Relaxed structures from a DFT study of these cases:
- the reaction triazole → C2H2N3* + H* (by C-H scission; triazole = 1,2,4-triazole) on bare Mo(110)
- the reaction triazole → C2H3N3* (with its ring open; triazole = 1,2,4-triazole) on bare Mo(110)
- 1,2,4-triazole adsorbed on bare Mo(110)

They can include metastable forms and reference structures, such as a clean host or a free molecule. Learned potentials proposed many of the starting structures, and made any amorphous part.

A slab (C2H3Mo64N3), relaxed in r2SCAN+rVV10 with the first 32 atoms held:
72
Lattice="10.8912 0 0 -3.6304 10.2683 0 0 0 25" pbc="T T F"
Mo 0.908 1.284 6
Mo 3.63 1.284 6
Mo 6.353 1.284 6
Mo 9.076 1.284 6
Mo 0 3.851 6
Mo 2.723 3.851 6
Mo 5.446 3.851 6
Mo 8.168 3.851 6
Mo -0.908 6.418 6
Mo 1.815 6.418 6
Mo 4.538 6.418 6
Mo 7.261 6.418 6
Mo -1.815 8.985 6
Mo 0.908 8.985 6
Mo 3.63 8.985 6
Mo 6.353 8.985 6
Mo 0 0 8.223
Mo 2.723 0 8.223
Mo 5.446 0 8.223
Mo 8.168 0 8.223
Mo -0.908 2.567 8.223
Mo 1.815 2.567 8.223
Mo 4.538 2.567 8.223
Mo 7.261 2.567 8.223
Mo -1.815 5.134 8.223
Mo 0.908 5.134 8.223
Mo 3.63 5.134 8.223
Mo 6.353 5.134 8.223
Mo -2.723 7.701 8.223
Mo 0 7.701 8.223
Mo 2.723 7.701 8.223
Mo 5.446 7.701 8.223
Mo 3.622 1.27 10.434
Mo 9.073 1.286 10.446
Mo -0.005 3.853 10.445
Mo 7.275 6.431 10.429
Mo 3.63 8.987 10.443
Mo 0.899 1.288 10.461
Mo 6.342 1.293 10.458
Mo 2.73 3.835 10.464
Mo 5.433 3.862 10.464
Mo 8.161 3.858 10.456
Mo -0.909 6.418 10.452
Mo 1.83 6.409 10.452
Mo 4.544 6.409 10.469
Mo -1.814 8.987 10.462
Mo 0.909 8.982 10.452
Mo 6.35 8.987 10.461
Mo 0 0.006 12.59
Mo 8.158 0.016 12.586
Mo 1.78 2.556 12.572
Mo 7.279 2.552 12.604
Mo 9.965 2.584 12.589
Mo 0.906 5.136 12.576
Mo 9.062 5.142 12.584
Mo 6.388 5.161 12.646
Mo -2.718 7.706 12.586
Mo -0.007 7.695 12.589
Mo 2.73 7.722 12.583
Mo 5.447 7.733 12.561
Mo 1.823 10.237 12.575
Mo -0.918 10.255 12.574
Mo 4.518 2.498 12.691
Mo 3.579 5.176 12.716
C 5.951 3.339 14.462
N 5.71 4.791 14.683
N 4.736 2.672 14.787
C 3.787 3.651 14.8
N 4.264 4.95 14.756
H 6.824 2.953 15.005
H 2.801 3.458 15.2
H 6.139 5.171 15.525

A slab (C2H3Mo64N3), relaxed in r2SCAN+rVV10 with the first 32 atoms held:
72
Lattice="10.8912 0 0 -3.6304 10.2683 0 0 0 25" pbc="T T F"
Mo 0.908 1.284 6
Mo 3.63 1.284 6
Mo 6.353 1.284 6
Mo 9.076 1.284 6
Mo 0 3.851 6
Mo 2.723 3.851 6
Mo 5.446 3.851 6
Mo 8.168 3.851 6
Mo -0.908 6.418 6
Mo 1.815 6.418 6
Mo 4.538 6.418 6
Mo 7.261 6.418 6
Mo -1.815 8.985 6
Mo 0.908 8.985 6
Mo 3.63 8.985 6
Mo 6.353 8.985 6
Mo 0 0 8.223
Mo 2.723 0 8.223
Mo 5.446 0 8.223
Mo 8.168 0 8.223
Mo -0.908 2.567 8.223
Mo 1.815 2.567 8.223
Mo 4.538 2.567 8.223
Mo 7.261 2.567 8.223
Mo -1.815 5.134 8.223
Mo 0.908 5.134 8.223
Mo 3.63 5.134 8.223
Mo 6.353 5.134 8.223
Mo -2.723 7.701 8.223
Mo 0 7.701 8.223
Mo 2.723 7.701 8.223
Mo 5.446 7.701 8.223
Mo 0.915 1.325 10.418
Mo 3.645 1.28 10.448
Mo 6.362 1.278 10.446
Mo 4.52 6.384 10.42
Mo -1.821 8.981 10.449
Mo 0.904 8.986 10.444
Mo 3.621 8.973 10.437
Mo 6.329 8.965 10.447
Mo 9.085 1.282 10.489
Mo 8.182 3.848 10.47
Mo -0.016 3.865 10.46
Mo 2.722 3.854 10.463
Mo 5.448 3.853 10.453
Mo -0.92 6.42 10.454
Mo 1.807 6.415 10.458
Mo 7.253 6.419 10.475
Mo 1.835 2.621 12.533
Mo 2.756 0.017 12.583
Mo 0.096 0.072 12.569
Mo 4.559 2.579 12.586
Mo 7.257 2.579 12.584
Mo 0.887 5.139 12.597
Mo 9.076 5.124 12.602
Mo 3.645 5.15 12.576
Mo 6.347 5.166 12.594
Mo -0.035 7.725 12.585
Mo 2.712 7.697 12.575
Mo 5.401 7.701 12.619
Mo 1.83 10.262 12.59
Mo 8.07 0.034 12.691
Mo 9.966 2.537 12.729
Mo -2.671 7.726 12.697
N 7.308 8.946 14.288
N 10.254 0.863 14.434
C 5.878 8.855 14.511
N 9.063 0.013 14.629
C -3.134 10.265 14.616
H 1.274 0.182 15.351
H 5.608 8.299 15.417
H 8.612 0.234 15.515

A slab (C2H3Mo64N3), relaxed in r2SCAN+rVV10 with the first 32 atoms held:
72
Lattice="10.8912 0 0 -3.6304 10.2683 0 0 0 25" pbc="T T F"
Mo 0.908 1.284 6
Mo 3.63 1.284 6
Mo 6.353 1.284 6
Mo 9.076 1.284 6
Mo 0 3.851 6
Mo 2.723 3.851 6
Mo 5.446 3.851 6
Mo 8.168 3.851 6
Mo -0.908 6.418 6
Mo 1.815 6.418 6
Mo 4.538 6.418 6
Mo 7.261 6.418 6
Mo -1.815 8.985 6
Mo 0.908 8.985 6
Mo 3.63 8.985 6
Mo 6.353 8.985 6
Mo 0 0 8.223
Mo 2.723 0 8.223
Mo 5.446 0 8.223
Mo 8.168 0 8.223
Mo -0.908 2.567 8.223
Mo 1.815 2.567 8.223
Mo 4.538 2.567 8.223
Mo 7.261 2.567 8.223
Mo -1.815 5.134 8.223
Mo 0.908 5.134 8.223
Mo 3.63 5.134 8.223
Mo 6.353 5.134 8.223
Mo -2.723 7.701 8.223
Mo 0 7.701 8.223
Mo 2.723 7.701 8.223
Mo 5.446 7.701 8.223
Mo 6.353 1.286 10.442
Mo 2.709 3.836 10.429
Mo 8.169 3.855 10.444
Mo -0.913 6.42 10.446
Mo 0.919 8.979 10.449
Mo 6.372 9.001 10.424
Mo 0.909 1.286 10.463
Mo 3.634 1.281 10.453
Mo 9.073 1.286 10.459
Mo -0.008 3.857 10.462
Mo 5.438 3.858 10.454
Mo 1.82 6.405 10.461
Mo 4.531 6.434 10.461
Mo 7.25 6.428 10.462
Mo -1.816 8.986 10.451
Mo 3.643 8.975 10.475
Mo 5.443 0.03 12.59
Mo 8.167 0.027 12.571
Mo 1.8 2.547 12.566
Mo 4.55 2.532 12.581
Mo -0.906 2.58 12.592
Mo 7.253 2.582 12.584
Mo -1.814 5.145 12.588
Mo 0.881 5.143 12.595
Mo 6.385 5.122 12.594
Mo 0.002 7.718 12.578
Mo 8.149 7.711 12.585
Mo -0.916 10.262 12.589
Mo 7.248 10.265 12.582
Mo 3.604 5.061 12.655
Mo 5.467 7.707 12.694
Mo 2.652 7.778 12.689
C 5.036 5.957 14.488
C 2.833 6.055 14.64
N 3.896 5.175 14.739
N 4.791 7.343 14.682
N 3.34 7.419 14.733
H 5.976 5.559 14.911
H 1.92 5.842 15.187
H 3.036 7.96 15.538

A slab (C2H3Mo64N3), relaxed in r2SCAN+rVV10 with the first 32 atoms held:
72
Lattice="10.8912 0 0 -3.6304 10.2683 0 0 0 25" pbc="T T F"
Mo 0.908 1.284 6
Mo 3.63 1.284 6
Mo 6.353 1.284 6
Mo 9.076 1.284 6
Mo 0 3.851 6
Mo 2.723 3.851 6
Mo 5.446 3.851 6
Mo 8.168 3.851 6
Mo -0.908 6.418 6
Mo 1.815 6.418 6
Mo 4.538 6.418 6
Mo 7.261 6.418 6
Mo -1.815 8.985 6
Mo 0.908 8.985 6
Mo 3.63 8.985 6
Mo 6.353 8.985 6
Mo 0 0 8.223
Mo 2.723 0 8.223
Mo 5.446 0 8.223
Mo 8.168 0 8.223
Mo -0.908 2.567 8.223
Mo 1.815 2.567 8.223
Mo 4.538 2.567 8.223
Mo 7.261 2.567 8.223
Mo -1.815 5.134 8.223
Mo 0.908 5.134 8.223
Mo 3.63 5.134 8.223
Mo 6.353 5.134 8.223
Mo -2.723 7.701 8.223
Mo 0 7.701 8.223
Mo 2.723 7.701 8.223
Mo 5.446 7.701 8.223
Mo 0.914 1.28 10.431
Mo 6.339 1.267 10.424
Mo 2.725 3.852 10.448
Mo 4.53 6.422 10.433
Mo 6.357 8.985 10.448
Mo 3.636 1.282 10.454
Mo 9.071 1.283 10.463
Mo 5.446 3.845 10.455
Mo 8.168 3.837 10.462
Mo -0.019 3.864 10.474
Mo -0.908 6.423 10.458
Mo 1.824 6.417 10.456
Mo 7.279 6.411 10.463
Mo -1.819 8.99 10.459
Mo 0.903 8.979 10.464
Mo 3.627 8.99 10.454
Mo 0.001 0.009 12.592
Mo 2.729 0.023 12.59
Mo 5.453 0.004 12.585
Mo 8.163 0.015 12.578
Mo -0.794 2.518 12.633
Mo 7.224 2.535 12.637
Mo 1.823 2.579 12.582
Mo 4.564 2.569 12.581
Mo 3.636 5.136 12.589
Mo 0.938 5.153 12.588
Mo 6.307 5.204 12.579
Mo -2.717 7.737 12.603
Mo 0.009 7.725 12.568
Mo 2.736 7.711 12.589
Mo 5.451 7.718 12.575
Mo -1.781 5.211 12.792
N 9.37 3.502 14.364
C 7.578 4.804 14.496
N 7.935 3.38 14.628
C -1.143 4.782 14.845
H 6.582 5.085 14.888
N 8.654 5.604 14.952
H -0.21 4.947 15.368
H 7.786 2.974 15.557

A slab (C2H3Mo64N3), relaxed in r2SCAN+rVV10 with the first 32 atoms held:
72
Lattice="10.8912 0 0 -3.6304 10.2683 0 0 0 25" pbc="T T F"
Mo 0.908 1.284 6
Mo 3.63 1.284 6
Mo 6.353 1.284 6
Mo 9.076 1.284 6
Mo 0 3.851 6
Mo 2.723 3.851 6
Mo 5.446 3.851 6
Mo 8.168 3.851 6
Mo -0.908 6.418 6
Mo 1.815 6.418 6
Mo 4.538 6.418 6
Mo 7.261 6.418 6
Mo -1.815 8.985 6
Mo 0.908 8.985 6
Mo 3.63 8.985 6
Mo 6.353 8.985 6
Mo 0 0 8.223
Mo 2.723 0 8.223
Mo 5.446 0 8.223
Mo 8.168 0 8.223
Mo -0.908 2.567 8.223
Mo 1.815 2.567 8.223
Mo 4.538 2.567 8.223
Mo 7.261 2.567 8.223
Mo -1.815 5.134 8.223
Mo 0.908 5.134 8.223
Mo 3.63 5.134 8.223
Mo 6.353 5.134 8.223
Mo -2.723 7.701 8.223
Mo 0 7.701 8.223
Mo 2.723 7.701 8.223
Mo 5.446 7.701 8.223
Mo 6.356 1.285 10.446
Mo 2.708 3.835 10.427
Mo 8.159 3.855 10.449
Mo -0.914 6.423 10.444
Mo 1.808 6.42 10.447
Mo 4.518 6.413 10.449
Mo 6.37 9.004 10.423
Mo 0.908 1.288 10.463
Mo 3.634 1.28 10.456
Mo 9.07 1.287 10.462
Mo -0.007 3.858 10.463
Mo 5.446 3.859 10.462
Mo 7.248 6.421 10.468
Mo -1.815 8.983 10.452
Mo 0.929 8.974 10.46
Mo 3.642 8.98 10.473
Mo -0.001 0.002 12.579
Mo 2.718 0.01 12.591
Mo 5.461 0.019 12.59
Mo 8.169 0.034 12.574
Mo 1.806 2.545 12.573
Mo 4.556 2.538 12.564
Mo -0.908 2.583 12.588
Mo 7.242 2.599 12.598
Mo 0.871 5.131 12.574
Mo 3.56 5.094 12.566
Mo 9.059 5.157 12.593
Mo -2.716 7.733 12.581
Mo 0.007 7.701 12.576
Mo 5.476 7.724 12.639
Mo 6.432 5.151 12.686
Mo 2.706 7.734 12.785
N 5.314 6.085 14.358
N 4.096 5.328 14.607
C 3.028 6.287 14.68
C 4.985 7.453 14.713
N 3.547 7.566 14.756
H 2.168 6.004 15.275
H 4.205 4.658 15.364
H 5.525 7.886 15.552

A slab (C2H3Mo64N3), relaxed in r2SCAN+rVV10 with the first 32 atoms held:
72
Lattice="10.8912 0 0 -3.6304 10.2683 0 0 0 25" pbc="T T F"
Mo 0.908 1.284 6
Mo 3.63 1.284 6
Mo 6.353 1.284 6
Mo 9.076 1.284 6
Mo 0 3.851 6
Mo 2.723 3.851 6
Mo 5.446 3.851 6
Mo 8.168 3.851 6
Mo -0.908 6.418 6
Mo 1.815 6.418 6
Mo 4.538 6.418 6
Mo 7.261 6.418 6
Mo -1.815 8.985 6
Mo 0.908 8.985 6
Mo 3.63 8.985 6
Mo 6.353 8.985 6
Mo 0 0 8.223
Mo 2.723 0 8.223
Mo 5.446 0 8.223
Mo 8.168 0 8.223
Mo -0.908 2.567 8.223
Mo 1.815 2.567 8.223
Mo 4.538 2.567 8.223
Mo 7.261 2.567 8.223
Mo -1.815 5.134 8.223
Mo 0.908 5.134 8.223
Mo 3.63 5.134 8.223
Mo 6.353 5.134 8.223
Mo -2.723 7.701 8.223
Mo 0 7.701 8.223
Mo 2.723 7.701 8.223
Mo 5.446 7.701 8.223
Mo 9.069 1.284 10.443
Mo 5.46 3.867 10.434
Mo 1.812 6.424 10.444
Mo -1.826 8.964 10.437
Mo 0.909 1.277 10.456
Mo 3.631 1.282 10.452
Mo 6.349 1.287 10.462
Mo 0.006 3.846 10.455
Mo 8.171 3.849 10.455
Mo 2.729 3.851 10.455
Mo -0.906 6.417 10.457
Mo 4.534 6.422 10.457
Mo 7.259 6.418 10.456
Mo 0.903 8.988 10.461
Mo 3.622 8.99 10.454
Mo 6.349 8.986 10.457
Mo 8.145 0.027 12.587
Mo 10.885 -0.001 12.577
Mo -0.897 2.566 12.614
Mo 4.555 2.606 12.598
Mo 7.292 2.578 12.584
Mo 0.913 5.123 12.613
Mo 3.628 5.138 12.577
Mo 6.348 5.139 12.589
Mo 9.043 5.159 12.582
Mo 0.002 7.668 12.586
Mo 2.69 7.715 12.587
Mo 5.44 7.705 12.584
Mo 8.162 7.705 12.59
Mo -0.94 10.237 12.597
Mo 1.817 10.267 12.646
Mo 1.842 2.545 12.673
H 0.553 3.461 13.766
N 4.214 0.869 14.27
C 3.05 1.69 14.278
C 4.521 0.658 15.606
N 2.813 1.861 15.612
H 5.364 0.063 15.919
H 2.06 2.398 16.008
N 3.699 1.241 16.423

A slab (C2H3Mo64N3), relaxed in r2SCAN+rVV10 with the first 32 atoms held:
72
Lattice="10.8912 0 0 -3.6304 10.2683 0 0 0 25" pbc="T T F"
Mo 0.908 1.284 6
Mo 3.63 1.284 6
Mo 6.353 1.284 6
Mo 9.076 1.284 6
Mo 0 3.851 6
Mo 2.723 3.851 6
Mo 5.446 3.851 6
Mo 8.168 3.851 6
Mo -0.908 6.418 6
Mo 1.815 6.418 6
Mo 4.538 6.418 6
Mo 7.261 6.418 6
Mo -1.815 8.985 6
Mo 0.908 8.985 6
Mo 3.63 8.985 6
Mo 6.353 8.985 6
Mo 0 0 8.223
Mo 2.723 0 8.223
Mo 5.446 0 8.223
Mo 8.168 0 8.223
Mo -0.908 2.567 8.223
Mo 1.815 2.567 8.223
Mo 4.538 2.567 8.223
Mo 7.261 2.567 8.223
Mo -1.815 5.134 8.223
Mo 0.908 5.134 8.223
Mo 3.63 5.134 8.223
Mo 6.353 5.134 8.223
Mo -2.723 7.701 8.223
Mo 0 7.701 8.223
Mo 2.723 7.701 8.223
Mo 5.446 7.701 8.223
Mo 0.034 3.866 10.431
Mo 2.759 3.86 10.415
Mo -0.913 6.421 10.447
Mo 7.262 6.415 10.446
Mo 0.891 8.988 10.444
Mo 3.596 8.959 10.422
Mo 6.342 8.982 10.44
Mo 0.899 1.296 10.487
Mo 3.631 1.287 10.459
Mo 6.357 1.286 10.459
Mo 9.093 1.277 10.5
Mo 5.467 3.836 10.452
Mo 8.177 3.84 10.46
Mo 1.815 6.418 10.459
Mo 4.546 6.414 10.454
Mo -1.842 9 10.474
Mo 4.437 10.173 12.543
Mo 1.886 2.586 12.624
Mo 4.554 2.557 12.589
Mo 0.915 5.143 12.554
Mo 3.642 5.116 12.571
Mo 6.391 5.108 12.587
Mo -1.797 5.163 12.572
Mo -0.001 7.691 12.593
Mo 2.702 7.678 12.561
Mo 5.456 7.655 12.566
Mo 8.131 7.725 12.591
Mo -0.848 10.207 12.589
Mo 1.788 10.267 12.597
Mo 7.28 2.586 12.714
Mo -0.914 2.664 12.703
Mo 7.202 10.195 12.83
N 0.531 1.941 13.971
N 8.679 2.061 14.304
C 9.068 0.676 14.38
H 4.572 10.267 14.663
C 0.459 0.925 14.864
N 10.217 0.211 15.021
H 8.714 2.555 15.194
H 1.318 0.658 15.476
